Relaxed structures: amorphous W38Ni35P15B12

A learned potential made each cell by melting and quenching, and DFT then relaxed it at 0 K.

A cell of the glass, with its volume free (B12Ni34P14W37), relaxed in r2SCAN:
97
Lattice="10.6406 0 0 0 10.6406 0 0 0 10.6406" pbc="T T T"
Ni 4.715 8.536 0
W 8.128 0.356 0.127
W 2.332 1.602 0.051
W 8.161 4.2 0.094
P 2.973 7.372 0.118
W 0.542 3.571 0.232
W 2.03 9.593 0.229
P 10.194 9.519 0.265
Ni 8.327 8.319 0.439
W 6.348 2.489 0.948
W 4.633 0.267 1.006
P 5.834 4.875 1.236
P 0.159 5.751 1.235
Ni 3.802 5.657 1.334
W 10.52 1.035 1.465
Ni 8.596 6.177 1.553
Ni 6.349 8.962 1.582
Ni 1.752 7.068 1.841
W 3.791 2.96 1.898
B 1.547 2.585 1.99
Ni 3.697 8.485 2.223
P 6.738 0.371 2.284
Ni 0.383 9.242 2.294
W 2.379 0.379 2.534
Ni 8.337 1.905 2.552
W 10.075 3.804 2.582
Ni 8.655 10.024 2.594
P 8.06 7.892 2.73
Ni 7.347 4.366 2.759
W 5.656 6.819 2.8
W 2.265 4.741 3.155
Ni 10.406 6.504 3.216
B 3.396 6.736 3.353
Ni 4.771 10.225 3.457
W 5.98 2.157 3.774
Ni 1.84 8.24 3.88
B 4.053 3.679 4.119
P 9.787 1.823 4.206
W 1.431 2.375 4.187
P 8.768 5.322 4.151
Ni 6.736 8.932 4.158
Ni 0.35 10.525 4.393
B 4.219 5.452 4.585
W 9.432 8.542 4.619
P 2.754 10.022 4.752
B 5.969 0.157 4.898
Ni 0.322 4.791 4.932
W 3.862 1.524 5.074
W 6.7 6.307 5.098
W 4.349 8.039 5.071
W 8.23 0.311 5.18
W 8.005 3.273 5.166
Ni 2.486 6.297 5.349
P 0.4 6.953 5.284
W 2.651 3.825 6
W 5.427 3.774 5.959
W 1.594 8.686 6.434
W 9.067 6.028 6.549
W 1.681 0.944 6.595
Ni 9.989 1.971 6.583
W 6.275 9.303 6.606
W 6.098 1.36 6.738
Ni 10.168 10.163 6.722
P 8.537 8.621 6.848
P 10.558 4.119 6.919
Ni 3.923 10.327 6.87
B 3.007 7.19 7.032
W 4.851 6.043 7.052
B 6.964 5.23 7.19
W 8.263 3.462 7.856
Ni 2.199 5.494 7.895
Ni 7.086 7.22 7.902
W 8.24 0.633 8.03
W 3.868 2.075 7.976
B 3.757 4.279 7.993
P 10.582 7.359 8.059
W 4.53 8.319 8.202
W 1.287 2.924 8.423
P 2.234 9.94 8.408
B 7.914 5.511 8.782
Ni 1.985 7.697 8.809
Ni 10.084 5.22 8.922
Ni 9.221 8.991 8.881
W 0.231 0.525 9.045
W 5.857 3.95 8.963
Ni 4.047 10.512 9.329
Ni 5.988 1.135 9.351
Ni 6.678 9.314 9.394
Ni 4.135 6.033 9.514
B 7.544 2.286 9.626
Ni 9.535 2.337 9.716
Ni 3.298 3.849 9.973
B 8.673 6.448 10.135
B 4.494 2.201 10.301
Ni 1.664 5.69 10.274
W 6.456 6.633 10.283
Ni 10.484 7.356 10.289

A cell of the glass, with its volume free (B12Ni36P16W39), relaxed in r2SCAN:
103
Lattice="10.8697 0 0 0 10.8697 0 0 0 10.8697" pbc="T T T"
W 5.787 6.561 0.131
W 3.363 5.317 0.165
W 7.976 8.511 0.222
Ni 5.362 3.637 0.379
Ni 1.128 4.012 0.556
Ni 10.52 7.451 0.745
B 2.274 0.559 0.825
W 9.204 3.408 0.964
W 1.449 9.342 0.962
Ni 8.47 6.1 1.078
Ni 5.544 9.097 1.118
Ni 0.31 1.252 1.22
P 7.065 4.509 1.423
Ni 1.999 7.002 1.755
W 4.323 0.428 1.878
W 6.99 1.951 1.871
Ni 2.357 2.359 1.88
Ni 7.504 10.257 1.887
B 9.194 1.282 2.025
W 9.955 9.883 1.974
B 8.936 7.764 2.097
Ni 10.632 5.333 2.216
P 4.213 6.565 2.209
P 4.373 2.861 2.253
Ni 3.605 8.85 2.42
Ni 2.804 4.735 2.637
W 6.644 7.308 2.57
W 1.787 0.085 3.033
B 10.514 0.896 3.209
B 0.892 2.251 3.246
Ni 10.716 7.638 3.181
W 5.421 4.636 3.327
Ni 9.568 2.916 3.423
W 8.33 5.274 3.624
P 1.37 6.109 3.608
W 5.898 9.969 3.654
W 8.357 0.581 3.96
Ni 0.795 4.094 4.145
Ni 2.001 8.296 4.149
W 8.512 8.525 4.104
B 3.844 0.473 4.207
W 5.716 1.863 4.269
W 2.848 2.691 4.541
W 4.599 7.852 4.453
B 6.987 3.972 4.732
W 10.708 9.944 4.688
P 6.785 6.827 4.947
W 0.082 1.675 5.298
W 3.065 5.334 5.33
P 9.483 6.451 5.329
Ni 2.322 10.67 5.405
B 6.739 0.291 5.621
Ni 9.857 4.179 5.685
Ni 0.74 6.654 5.663
B 3.989 1.426 5.831
Ni 4.71 10.403 5.815
W 8.024 2.417 5.888
W 5.258 3.999 6.049
P 1.414 8.711 6.242
W 6.873 8.973 6.213
W 8.854 10.772 6.464
Ni 5.342 6.53 6.559
W 7.76 5.279 6.68
Ni 5.739 1.553 6.822
W 1.224 4.012 6.83
P 4.453 8.456 6.833
W 9.647 8.213 6.89
Ni 1.875 1.473 7.122
B 1.94 6.172 7.243
Ni 0.5 10.421 7.153
Ni 3.615 2.88 7.379
B 0.128 6.375 7.583
Ni 2.934 9.761 7.667
W 10.303 2.09 7.887
Ni 3.631 5.284 8.018
Ni 9.951 4.729 8.14
P 8.216 3.291 8.207
Ni 7.605 1.17 8.346
P 5.824 5.234 8.268
W 5.498 10.132 8.348
P 3.511 0.841 8.513
W 6.877 7.48 8.506
P 9.894 10.675 8.624
W 1.175 8.287 8.721
Ni 8.033 9.671 8.818
Ni 4.189 7.73 8.966
Ni 5.303 1.943 9.092
Ni 1.738 3.056 9.128
W 9.496 7.069 9.232
W 1.325 5.714 9.315
P 3.893 3.614 9.477
W 1.316 0.386 9.587
W 7.7 5.08 9.754
B 5.785 8.711 10.04
Ni 7.332 2.621 10.218
P 10.832 2.451 10.285
Ni 10.307 9.381 10.262
W 3.672 9.933 10.373
P 2.64 7.542 10.522
Ni 3.456 1.754 10.623
W 6.374 0.266 10.675
W 8.945 0.688 10.748
P 10.248 5.306 10.803

A cell of the glass, with its volume free (B12Ni34P14W37), relaxed in r2SCAN:
97
Lattice="10.6149 0 0 0 10.6149 0 0 0 10.6149" pbc="T T T"
Ni 3.821 2.08 0.016
P 2.12 6.865 0.138
P 9.436 7.581 0.467
W 4.268 8.184 0.519
W 2.861 4.43 0.805
Ni 9.131 5.382 0.802
W 7.067 8.599 0.905
Ni 9.461 9.782 0.868
P 2.464 10.039 0.931
Ni 5.184 5.7 1.05
Ni 0.589 0.867 1.219
W 0.127 3.357 1.358
W 4.794 0.061 1.519
Ni 0.777 5.733 1.538
W 0.859 8.39 1.618
Ni 7.635 0.377 1.69
Ni 5.179 2.969 1.9
W 8.119 2.974 1.915
W 2.578 2.241 2.224
P 7.099 5.252 2.401
W 3.075 6.512 2.458
W 8.689 7.472 2.804
P 10.091 10.467 2.796
Ni 5.876 7.086 2.892
P 6.294 1.319 3.076
W 9.65 4.834 3.317
Ni 4.033 8.889 3.331
W 1.889 10.572 3.333
Ni 4.724 4.924 3.363
Ni 0.152 1.984 3.465
W 6.422 9.5 3.526
W 1.846 4.395 3.728
Ni 0.603 6.728 3.67
P 4.066 2.977 3.933
P 2.095 8.173 3.962
Ni 4.349 0.651 4.188
W 8.414 0.7 4.214
W 6.597 3.35 4.28
B 8.328 9.006 4.326
P 8.986 2.919 4.461
W 10.425 8.958 4.714
P 5.083 7.742 4.955
Ni 9.365 6.479 5.15
W 2.28 1.963 5.275
B 0.435 5.35 5.28
Ni 6.106 5.671 5.348
Ni 3.621 6.035 5.267
Ni 7.219 7.792 5.377
Ni 0.159 0.705 5.647
Ni 0.081 3.398 5.625
W 2.597 9.772 5.715
Ni 8.142 4.468 5.827
Ni 6.323 1.24 5.98
W 4.622 3.502 6.186
B 4.114 1.012 6.297
W 1.343 7.189 6.272
W 8.322 9.957 6.433
B 3.72 7.759 6.517
B 7.931 6.345 6.603
W 5.191 9.613 6.714
W 8.801 2.106 6.812
B 6.705 3.131 6.8
W 1.973 4.499 6.821
Ni 9.403 7.753 7.043
B 3.037 2.39 7.302
Ni 0.462 9.522 7.252
P 4.2 5.541 7.354
W 9.92 5.271 7.466
Ni 2.597 0.497 7.707
Ni 7.089 7.941 7.769
B 9.78 0.392 7.904
W 0.702 2.221 7.925
W 6.584 5.2 7.889
Ni 7.39 0.606 8.35
W 5.079 1.59 8.275
Ni 4.821 7.348 8.337
W 2.709 8.643 8.342
Ni 7.477 3.014 8.697
B 9.55 3.341 8.779
Ni 3.401 3.713 8.799
Ni 2.687 6.061 8.841
W 0.408 7.414 8.971
W 8.974 9.217 9.044
B 8.644 4.76 9.237
Ni 8.29 6.697 9.432
W 5.766 9.565 9.362
W 0.825 4.482 9.56
W 0.805 10.421 9.574
Ni 3.567 10.527 9.776
W 9.258 1.38 9.985
P 6.13 6.838 9.973
P 1.629 2.233 10.32
P 5.014 3.858 10.281
B 7.662 10.481 10.368
B 8.893 3.564 10.459
W 6.392 1.733 10.588
Ni 7.012 4.545 10.552

A cell of the glass, with its volume free (B12Ni36P16W39), relaxed in r2SCAN:
103
Lattice="10.8877 0 0 0 10.8877 0 0 0 10.8877" pbc="T T T"
P 4.39 0.367 0.136
Ni 9.157 8.268 0.16
W 0.238 6.777 0.304
Ni 5.717 9.42 0.3
W 5.996 3.301 0.521
P 4.32 7.359 0.767
W 10.645 2.16 1.121
B 3.747 3.844 1.123
B 6.885 5.193 1.076
Ni 8.756 5.967 1.179
Ni 6.559 7.211 1.153
W 1.826 0.5 1.285
Ni 2.412 5.78 1.332
W 6.477 0.833 1.476
Ni 10.847 4.797 1.722
W 2.227 8.567 1.675
W 10.649 9.677 1.744
Ni 4.869 5.459 1.763
P 8.888 0.58 1.854
Ni 4.141 1.928 1.92
W 8.466 3.655 1.933
Ni 1.987 3.166 1.965
Ni 7.774 9.538 2.11
P 9.265 7.724 2.326
B 1.619 4.953 2.932
W 4.933 8.415 2.88
P 3.367 10.287 2.853
W 0.617 7.139 3.059
Ni 10.497 0.679 3.442
W 6.75 5.134 3.362
W 6.119 2.491 3.492
Ni 3.163 6.556 3.517
Ni 7.429 7.6 3.54
W 10.883 3.216 3.636
W 3.653 3.991 3.628
Ni 5.159 0.234 3.766
W 2.333 1.552 3.809
Ni 9.454 9.263 3.994
W 9.532 5.744 4.145
W 1.271 9.774 4.149
P 6.629 9.557 4.233
W 7.99 0.635 4.257
P 8.391 3.202 4.3
B 3.446 0.002 4.792
Ni 1.396 5.301 4.808
B 0.593 1.222 5.106
P 4.071 7.658 5.111
P 5.631 4.013 5.345
B 10.655 4.286 5.417
P 6.936 6.662 5.424
W 4.248 1.956 5.774
W 10.804 7.925 5.775
W 1.603 3.065 5.987
Ni 7.792 4.717 5.962
B 8.842 6.736 6.007
W 10.217 10.541 6.015
W 9.702 2.305 6.089
Ni 6.969 2.433 6.134
W 4.761 9.794 6.067
Ni 2.134 0.274 6.217
W 3.654 4.893 6.202
W 7.9 8.796 6.243
P 1.699 6.493 6.539
Ni 2.45 8.618 6.497
Ni 5.447 7.392 6.827
P 5.904 0.837 7.13
W 10.022 5.206 7.227
Ni 8.032 0.461 7.263
B 9.324 7.389 7.492
B 1.453 1.312 7.785
P 5.107 5.724 8.13
Ni 3.088 6.654 8.148
Ni 10.253 0.867 8.204
P 7.773 5.025 8.236
W 1.104 10.006 8.225
W 2.863 3.136 8.251
W 6.31 9.554 8.321
W 3.736 0.69 8.418
W 5.544 3.333 8.407
P 3.74 8.98 8.353
W 8.381 2.784 8.485
W 0.181 3.112 8.519
W 0.511 7.353 8.451
W 9.279 9.302 8.526
B 8.604 0.625 9.266
B 0.161 5.273 9.32
Ni 9.033 6.542 9.37
Ni 5.062 7.577 9.499
W 6.304 1.077 9.589
B 1.839 5.848 9.643
Ni 1.565 1.331 9.844
Ni 6.681 5.672 9.985
P 7.259 8.005 9.998
W 3.956 5.07 10.116
Ni 2.79 9.994 10.209
Ni 2.639 7.541 10.29
Ni 3.76 2.409 10.446
Ni 0.639 9.057 10.429
Ni 10.273 0.194 10.482
Ni 9.625 4.176 10.49
W 1.488 3.905 10.591
Ni 7.93 10.256 10.597
Ni 8.374 1.966 10.884

A cell of the glass, with its volume free (B12Ni34P14W37), relaxed in r2SCAN:
97
Lattice="10.6506 0 0 0 10.6506 0 0 0 10.6506" pbc="T T T"
W 3.329 3.289 0.048
Ni 9.718 0.294 0.173
W 8.286 5.516 0.208
W 1.035 1.857 0.269
Ni 2.522 5.621 0.349
W 4.14 7.576 0.492
Ni 7.436 7.983 0.5
P 7.694 10.174 0.484
W 0.113 6.467 0.618
W 3.336 0.131 0.681
W 6.155 3.638 0.761
Ni 1.716 8.629 0.94
W 9.268 2.978 1.083
W 9.74 8.775 1.498
Ni 6.087 6.279 1.646
P 5.023 9.388 1.806
W 1.252 4.267 2.042
Ni 3.972 4.696 2.152
B 9.718 4.984 2.295
B 0.575 2.233 2.358
P 7.299 2.327 2.45
Ni 8.606 6.777 2.416
Ni 2.582 6.913 2.437
W 0.721 0.045 2.478
W 2.997 2.003 2.452
Ni 7.719 4.587 2.567
W 8.472 0.297 2.7
B 1.016 8.363 2.831
W 7.084 8.771 2.81
B 5.765 4.935 3.086
Ni 5.343 2.85 3.233
Ni 0.332 6.435 3.152
W 3.046 9.661 3.18
Ni 5.631 0.253 3.37
W 9.571 3.043 3.747
P 4.324 6.499 3.688
W 9.709 8.473 4.193
W 6.756 6.701 4.349
W 1.409 2.362 4.419
W 2.305 5.176 4.36
P 3.698 3.246 4.527
W 9.097 5.589 4.638
Ni 5.058 8.73 4.607
P 9.828 0.349 4.679
Ni 6.794 4.162 4.653
W 7.316 1.666 4.886
W 1.843 7.837 4.859
Ni 1.253 10.405 5.093
W 3.968 0.796 5.159
W 7.347 9.724 5.282
B 3.334 9.331 5.531
Ni 0.382 4.355 5.856
Ni 4.283 6.791 5.936
Ni 5.202 3.05 6.05
P 8.489 3.506 5.953
P 10.608 6.841 6.039
Ni 10.231 1.923 6.13
Ni 2.66 3.635 6.521
Ni 8.487 7.532 6.513
P 6.338 7.656 6.525
Ni 9.72 9.73 6.49
P 1.715 1.566 6.678
P 5.813 1.046 6.787
W 6.805 5.179 6.945
Ni 1.962 6.152 6.852
B 2.977 8.192 6.955
P 4.339 4.973 7.098
Ni 2.571 10.333 7.119
W 5.012 9.428 7.318
W 8.333 1.08 7.377
Ni 0.954 8.442 7.398
Ni 9.53 3.89 7.748
B 1.057 4.508 7.756
W 0.323 0.245 8.392
W 9.964 6.463 8.435
Ni 4.173 7.085 8.497
Ni 2.055 2.477 8.625
W 5.131 3.272 8.63
Ni 2.87 4.795 8.718
B 8.195 5.132 8.691
Ni 4.039 0.843 8.822
Ni 6.445 0.815 8.829
W 8.412 9.435 8.811
W 7.002 7.171 8.865
Ni 1.724 6.891 9.238
P 9.816 2.118 9.313
W 7.647 3.068 9.337
B 6.534 5.014 9.337
W 2.79 9.073 9.252
B 2.201 0.591 9.472
Ni 0.087 8.702 9.687
W 0.38 4.331 9.848
W 5.552 9.426 9.954
B 9.093 7.582 10.103
Ni 4.818 5.405 10.287
P 5.24 1.568 10.592
B 1.117 10.272 10.593

A cell of the glass, with its volume free (B12Ni36P16W39), relaxed in r2SCAN:
103
Lattice="10.8838 0 0 0 10.8838 0 0 0 10.8838" pbc="T T T"
P 0.674 5.013 0.04
W 7.2 1.087 0.103
W 2.354 6.763 0.137
W 10.418 2.966 0.34
W 5.123 10.048 0.448
W 0.013 0.427 0.528
W 4.311 1.705 0.484
Ni 7.856 3.781 0.451
W 0.94 8.85 0.706
Ni 2.569 10.756 0.664
B 0.159 6.699 0.911
W 5.483 4.403 1.082
W 5.776 7.324 1.238
P 7.591 5.788 1.321
Ni 1.897 2.277 1.369
Ni 9.4 7.806 1.363
Ni 8.966 10.34 1.508
W 9.787 5.231 1.942
Ni 3.663 5.873 1.951
P 7.421 9.014 2.075
W 8.794 2.25 2.202
Ni 6.223 2.373 2.184
W 3.214 8.573 2.196
B 3.82 10.807 2.224
B 0.135 1.747 2.251
P 2.873 3.91 2.36
Ni 1.096 7.086 2.608
B 5.333 0.619 2.674
B 6.013 5.688 2.873
W 1.575 0.117 3.027
Ni 7.278 0.318 2.961
Ni 5.538 9.445 3.019
Ni 10.765 9.271 3.067
Ni 7.477 4.209 3.182
W 3.55 1.824 3.405
W 7.714 7.056 3.512
Ni 9.895 0.62 3.639
W 0.646 3.338 3.61
B 0.242 5.549 3.665
B 5.643 1.828 3.997
W 4.881 4.093 3.96
W 4.795 7.013 4.097
Ni 10.151 7.276 4.055
W 2.445 5.643 4.191
W 8.595 9.454 4.423
Ni 9.255 5.119 4.555
P 4.196 9.255 4.646
Ni 9.086 2.803 4.701
W 1.912 8.468 4.667
P 1.823 1.62 5.078
P 8.201 0.922 5.303
Ni 6.748 2.713 5.331
W 5.909 0.058 5.352
W 6.701 5.413 5.47
Ni 6.386 8.45 5.503
W 0.495 10.45 5.605
Ni 3.159 10.866 5.635
B 4.305 5.443 5.694
Ni 4.444 2.111 5.958
P 10.766 3.386 5.996
W 2.461 3.867 6.029
W 0.317 5.852 5.968
W 8.614 7.155 6.13
W 2.828 6.847 6.666
P 9.735 9.163 6.677
Ni 4.378 9.155 6.864
Ni 7.877 10.175 6.863
W 9.762 1.364 7.136
Ni 9.227 4.41 7.121
P 2.095 9.263 7.116
B 4.636 0.369 7.218
Ni 1.652 1.424 7.241
P 7.101 3.746 7.293
W 5.42 6.916 7.322
W 4.79 4.307 7.621
W 6.649 1.399 7.765
P 9.852 6.421 8.068
Ni 7.586 5.752 8.289
Ni 0.153 3.173 8.42
P 2.401 3.371 8.371
Ni 4.109 1.932 8.485
W 1.287 5.584 8.483
Ni 8.717 8.434 8.573
W 6.144 9.838 8.641
W 0.343 10.358 8.564
P 3.586 6.207 8.926
W 3.417 10.434 9.015
W 8.509 2.787 9.131
Ni 1.957 8.291 9.063
Ni 8.694 0.115 9.197
B 10.321 1.472 9.393
P 6.715 7.492 9.444
B 5.387 0.842 9.645
Ni 9.661 4.99 9.731
Ni 4.49 8.024 9.719
W 1.77 1.541 9.814
Ni 5.897 3.123 9.795
Ni 5.508 5.664 9.793
Ni 10.683 7.324 9.885
P 9.701 9.295 10.381
W 3.315 4.061 10.55
Ni 7.535 9.099 10.724
B 3.105 8.977 10.768
